Relaxed surfaces of Mn4Cu2AlGe (I4mm)

Miller indices refer to the conventional cell with roughly a = 3.8 Å, c = 14.7 Å. A slab's termination, or an adsorbate's site, needn't be the most stable one. Unless it was free, the lattice is the bulk crystal's, which may come from another functional.

A (001) slab (2 Al, 4 Cu, 2 Ge and 8 Mn atoms, net moment 0.7 μB), relaxed in r2SCAN with the first 8 atoms held:
16
Lattice="3.8741 0 0 0 3.8741 0 0 0 26.9144" pbc="T T F"
Mn 0 0 10.901
Al 1.937 1.937 10.895
Cu 1.937 0 12.62
Cu 0 1.937 12.62
Ge 0 0 14.294
Mn 1.937 1.937 14.386
Mn 1.937 0 16.215
Mn 0 1.937 16.215
Mn 0 0 7.005
Ge 1.937 1.937 7.065
Mn 1.937 0 8.961
Mn 0 1.937 8.961
Al 0 0 18.033
Mn 1.937 1.937 18.073
Cu 1.937 0 19.704
Cu 0 1.937 19.704
